Relaxed crystal structures

Ti4N (Cmmm), relaxed in r2SCAN+rVV10:
{"group": "Cmmm", "cell": {"a": 6.951, "b": 6.914, "c": 3.011}, "sites": [["Ti", "4g", 0.2958, 0, 0], ["Ti", "4j", 0, 0.2029, 0.5], ["N", "2c", 0.5, 0, 0.5]]}

Ti6N5 (C2/m), relaxed in r2SCAN+rVV10:
{"group": "C2/m", "cell": {"a": 5.173, "b": 8.944, "c": 5.172, "beta": 109.57}, "sites": [["Ti", "4i", 0.2381, 0, 0.7613], ["Ti", "8j", 0.2423, 0.1743, 0.2465], ["N", "2a", 0, 0, 0], ["N", "4g", 0, 0.3343, 0], ["N", "4h", 0, 0.1655, 0.5]]}

Ti6N5 (C2/m), relaxed in PBEsol:
{"group": "C2/m", "cell": {"a": 5.151, "b": 8.904, "c": 5.15, "beta": 109.54}, "sites": [["Ti", "4i", 0.2367, 0, 0.7627], ["Ti", "8j", 0.241, 0.1753, 0.2461], ["N", "2a", 0, 0, 0], ["N", "4g", 0, 0.3347, 0], ["N", "4h", 0, 0.1657, 0.5]]}

Ti2N (I41/amd), no spin, relaxed in r2SCAN+rVV10:
{"group": "I4_1/amd", "origin": 1, "cell": {"a": 4.121, "c": 8.83}, "sites": [["Ti", "8e", 0, 0, 0.2316], ["N", "4a", 0, 0, 0]]}

Ti3N2 (R-3c), relaxed in r2SCAN+rVV10:
{"group": "R-3c", "cell": {"a": 5.161, "c": 14.386}, "sites": [["Ti", "18e", 0.3235, 0, 0.25], ["N", "12c", 0, 0, 0.1596]]}

Ti4N5 (I4/m), relaxed in r2SCAN+rVV10:
{"group": "I4/m", "cell": {"a": 6.639, "c": 4.128}, "sites": [["Ti", "8h", 0.1036, 0.2896, 0], ["N", "2a", 0, 0, 0], ["N", "8h", 0.1863, 0.6083, 0]]}

Ti8N5 (P-4m2), relaxed in r2SCAN+rVV10:
{"group": "P-4m2", "cell": {"a": 4.174, "c": 8.558}, "sites": [["Ti", "2e", 0, 0, 0.2413], ["Ti", "2f", 0.5, 0.5, 0.2559], ["Ti", "2g", 0, 0.5, 0.0152], ["Ti", "2g", 0, 0.5, 0.4858], ["N", "1a", 0, 0, 0], ["N", "1b", 0.5, 0.5, 0], ["N", "1c", 0.5, 0.5, 0.5], ["N", "2g", 0, 0.5, 0.2488]]}

Ti4N3 (R-3m), relaxed in r2SCAN+rVV10:
{"group": "R-3m", "cell": {"a": 2.986, "c": 28.847}, "sites": [["Ti", "6c", 0, 0, 0.1252], ["Ti", "6c", 0, 0, 0.2903], ["N", "3a", 0, 0, 0], ["N", "6c", 0, 0, 0.4183]]}

Ti6N (P-31m), relaxed in r2SCAN+rVV10:
{"group": "P-31m", "cell": {"a": 5.102, "c": 4.741}, "sites": [["Ti", "6k", 0.3273, 0, 0.2588], ["N", "1a", 0, 0, 0]]}

Ti3N (R-3c), relaxed in r2SCAN+rVV10:
{"group": "R-3c", "cell": {"a": 5.12, "c": 14.453}, "sites": [["Ti", "18e", 0.3456, 0, 0.25], ["N", "6b", 0, 0, 0]]}

Ti4N3 (P63mc), relaxed in r2SCAN+rVV10:
{"group": "P6_3mc", "cell": {"a": 2.982, "c": 19.312}, "sites": [["Ti", "2b", "1/3", "2/3", 0.0622], ["Ti", "2b", "1/3", "2/3", 0.6848], ["Ti", "2a", 0, 0, 0.3143], ["Ti", "2b", "1/3", "2/3", 0.4357], ["N", "2a", 0, 0, 0.1222], ["N", "2b", "1/3", "2/3", 0.2489], ["N", "2b", "1/3", "2/3", 0.8758]]}
